Relaxed structures: R-3 Y6WO12(10-11) on R-3c AlF3(0001)

2 cells of Y6WO12(10-11) on 4 of AlF3(0001), with [10-1-2] along [1-100]; the film is strained by −0.7% and −1.5% in the plane and +1.1% along its normal. The learned potential PET-MAD placed the film on the substrate, for up to three pairs of terminations. DFT then relaxed up to 6 Å on each side of the interface, with the rest of the substrate held and the rest of the film rigid, and the same atoms of each slab alone.

The interface (Al36F108O72W6Y36), relaxed in r2SCAN+rVV10:
258
Lattice="-7.1927 -4.1527 0 4.7951 -8.3054 0 0 0 51.2" pbc="T T F"
F -2.363 -6.903 6.556
F -4.76 -2.751 6.556
F 2.723 -6.011 6.765
F 0.325 -1.858 6.765
F 1.335 -8.228 7.153
F -1.063 -4.075 7.153
Al 2.224 -7.052 7.941
Al -0.174 -2.899 7.941
Al 0.018 -11.043 8.166
Al -2.379 -6.89 8.166
F -1.505 -10.809 8.969
F -1.936 -8.37 8.957
F -3.902 -6.656 8.969
F -4.333 -4.217 8.957
F 0.938 -9.942 9.115
F 2.954 -8.279 9.082
F 0.884 -6.622 9.052
F 3.282 -5.855 9.141
F -1.46 -5.789 9.115
F 0.556 -4.127 9.082
F -1.514 -2.469 9.052
F 0.885 -1.702 9.141
Al -2.476 -9.719 10.095
Al 2.438 -9.647 10.12
Al -4.873 -5.567 10.095
Al 0.04 -5.494 10.12
F -0.981 -9.413 11.106
F -3.338 -8.539 11.141
F -0.502 -6.91 11.136
F -3.378 -5.261 11.106
F -5.736 -4.387 11.141
F -2.9 -2.757 11.136
F -2.875 -11.082 11.173
F 1.448 -8.561 11.159
F -5.272 -6.929 11.173
F 1.463 -5.271 11.173
F -0.949 -4.408 11.159
F -0.934 -1.119 11.173
Al -4.787 -8.306 12.207
Al -0.01 -8.302 12.183
Al -7.184 -4.154 12.207
Al -2.408 -4.149 12.183
F -1.441 -11.346 13.238
F 0.484 -9.69 13.238
F -1.441 -8.033 13.238
F 3.354 -8.033 13.238
F -3.839 -7.194 13.238
F 0.957 -7.194 13.238
F -1.913 -5.537 13.238
F 2.882 -5.537 13.238
F -3.839 -3.88 13.238
F 0.957 -3.88 13.238
F -1.441 -3.041 13.238
F 0.484 -1.384 13.238
Al -2.398 -6.921 14.278
Al 2.398 -6.921 14.278
Al -4.795 -2.768 14.278
Al 0 -2.768 14.278
F -0.957 -9.962 15.318
F -2.882 -8.305 15.318
F 1.913 -8.305 15.318
F -0.957 -6.649 15.318
F 3.839 -6.649 15.318
F -3.354 -5.809 15.318
F 1.441 -5.809 15.318
F -5.28 -4.153 15.318
F -0.485 -4.153 15.318
F -3.354 -2.496 15.318
F 1.441 -2.496 15.318
F -0.957 -1.657 15.318
Al -2.398 -9.69 16.358
Al -4.795 -5.537 16.358
Al 0 -5.537 16.358
Al -2.398 -1.384 16.358
F -1.913 -11.074 17.398
F -3.839 -9.417 17.398
F 0.956 -9.417 17.398
F -1.441 -8.578 17.398
F 3.354 -8.578 17.398
F -4.311 -6.921 17.398
F 0.484 -6.921 17.398
F -6.236 -5.264 17.398
F -1.441 -5.264 17.398
F -3.839 -4.425 17.398
F 0.956 -4.425 17.398
F -1.913 -2.768 17.398
Al 0 -8.305 18.438
Al -2.398 -4.153 18.438
Al 2.398 -4.153 18.438
Al 0 0 18.438
F -0.485 -9.69 19.477
F -3.354 -8.033 19.477
F 1.441 -8.033 19.477
F -0.957 -7.194 19.477
F 3.839 -7.194 19.477
F -2.882 -5.537 19.477
F 1.913 -5.537 19.477
F -5.752 -3.88 19.477
F -0.957 -3.88 19.477
F -3.354 -3.041 19.477
F 1.441 -3.041 19.477
F -0.485 -1.384 19.477
Al -2.385 -6.904 20.519
Al 2.388 -6.907 20.532
Al -4.801 -2.787 20.511
Al -0.003 -2.777 20.525
F -1.475 -10.785 21.49
F -4.345 -4.173 21.543
F -1.491 -2.51 21.522
F 0.938 -9.973 21.553
F -3.843 -9.925 21.565
F -1.903 -8.264 21.614
F 2.892 -8.299 21.566
F -3.805 -6.643 21.562
F 1.001 -6.585 21.649
F -1.41 -5.823 21.573
F 0.532 -4.144 21.576
F 0.957 -1.694 21.571
Al -2.39 -9.678 22.564
Al 2.368 -9.703 22.579
Al -4.786 -5.587 22.62
Al -0.023 -5.445 22.679
F -2.773 -11.09 23.545
F -0.865 -9.558 23.549
F -1.054 -4.253 23.5
F 1.421 -8.523 23.567
F -5.821 -4.499 23.584
F -0.924 -1.28 23.576
F -5.094 -7.009 23.666
F -0.439 -6.905 23.678
F -3.473 -5.057 23.666
F -3.334 -8.715 23.801
F -2.982 -2.618 23.787
F 1.3 -5.189 23.956
Al -0.09 -0.067 24.51
Al -0.058 -8.372 24.553
Al -2.471 -4.018 24.764
Al -4.713 -8.432 24.945
F 3.183 -7.932 25.283
F -1.856 -5.594 25.278
F -1.519 -8.275 25.539
F -0.964 -3.129 25.746
F 0.732 -8.864 26.007
F -5.359 -7.172 26.001
O -6.477 -4.213 26.075
O 2.874 -5.289 26.362
O -3.323 -3.796 26.386
Y -3.089 -11.072 27.03
O 0.07 -6.235 27.111
Y -1.561 -4.873 27.267
Y 0.44 -1.908 27.275
O 3.347 -9.01 27.737
Y -0.787 -8.076 27.654
O -2.737 -6.866 27.667
O -1.287 -10.217 28.052
O 0.035 -3.727 28.297
Y -4.414 -3.407 28.259
Y 1.535 -5.453 28.41
O -4.982 -5.681 28.753
O 0.985 -7.951 29.064
O 3.367 -6.887 29.2
O -2.515 -4.864 29.332
W -3.378 -6.607 29.378
W 2.67 -8.74 29.459
O -2.917 -2.17 29.522
O -4.199 -8.287 29.608
O -1.701 -7.582 29.878
O -0.502 -1.224 30.086
Y -2.075 -9.872 30.284
Y -0.837 -3.551 30.342
O 0.577 -5.302 30.429
O -5.377 -3.219 30.36
O 2.175 -8.444 31.323
O -3.841 -6.304 31.255
Y 0.117 -7.231 31.358
Y -5.86 -5.113 31.389
Y 2.171 -4.415 31.837
Y -3.82 -2.346 31.806
O -0.653 -9.242 31.948
O 0.58 -2.982 31.989
O -3.273 -9.881 32.107
O -2.074 -3.652 32.107
O 1.383 -6.185 32.97
O -4.611 -4.109 32.97
O -1.247 -6.861 33.119
O -0.049 -0.632 33.119
Y 3.136 -7.503 33.246
Y -2.858 -5.426 33.246
Y -2.014 -8.846 33.703
Y -0.815 -2.617 33.703
O 1.904 -9.747 33.837
O -4.09 -7.671 33.837
O -2.448 -10.778 34.591
O -1.249 -4.549 34.591
Y 0.193 -6.268 34.795
Y -5.801 -4.191 34.795
O -0.234 -8.578 35.22
O 0.965 -2.349 35.22
O 2.218 -7.706 35.491
O -3.776 -5.63 35.491
W 1.414 -9.441 35.695
W -4.579 -7.364 35.695
O 1.806 -4.948 35.902
O -4.188 -2.872 35.902
O -2.931 -8.226 36.17
O -1.733 -1.997 36.17
Y -3.361 -10.537 36.594
Y -2.162 -4.308 36.594
O -0.722 -6.028 36.8
O -6.716 -3.951 36.8
O 0.923 -9.137 37.554
O -5.071 -7.061 37.554
Y -1.153 -7.959 37.689
Y 0.046 -1.73 37.689
Y 0.89 -5.151 38.143
Y -5.104 -3.075 38.143
O -1.919 -9.945 38.273
O -0.72 -3.716 38.273
O 2.644 -6.465 38.421
O -3.35 -4.388 38.421
O 0.108 -6.922 39.285
O -5.886 -4.845 39.285
O -2.523 -7.597 39.433
O -1.324 -1.368 39.433
Y 1.86 -8.239 39.56
Y -4.133 -6.163 39.56
Y -3.292 -9.608 40.023
Y -2.093 -3.379 40.023
O 0.633 -10.47 40.091
O 1.832 -4.241 40.091
O 3.442 -7.366 40.986
O -2.551 -5.29 40.986
Y -1.091 -6.94 41.084
Y 0.108 -0.711 41.084
O -1.498 -9.248 41.519
O -0.299 -3.019 41.519
O 0.986 -8.46 41.766
O -5.008 -6.383 41.766
W 0.235 -10.17 41.956
W 1.434 -3.941 41.956
O 0.518 -5.657 42.095
O -5.476 -3.581 42.095
O -4.144 -8.97 42.38
O -2.946 -2.741 42.38
Y 2.515 -7.154 43.146
Y -3.479 -5.077 43.146
O -1.929 -6.759 43.299
O -0.731 -0.53 43.299
Y -2.258 -8.844 43.605
Y -1.059 -2.615 43.605
O -0.323 -9.966 43.757
O 0.875 -3.737 43.757
Y -0.251 -5.702 44.267
Y -6.245 -3.626 44.267
O -3.115 -10.503 44.533
O -1.916 -4.273 44.533
O 1.03 -7.237 44.63
O -4.964 -5.16 44.63
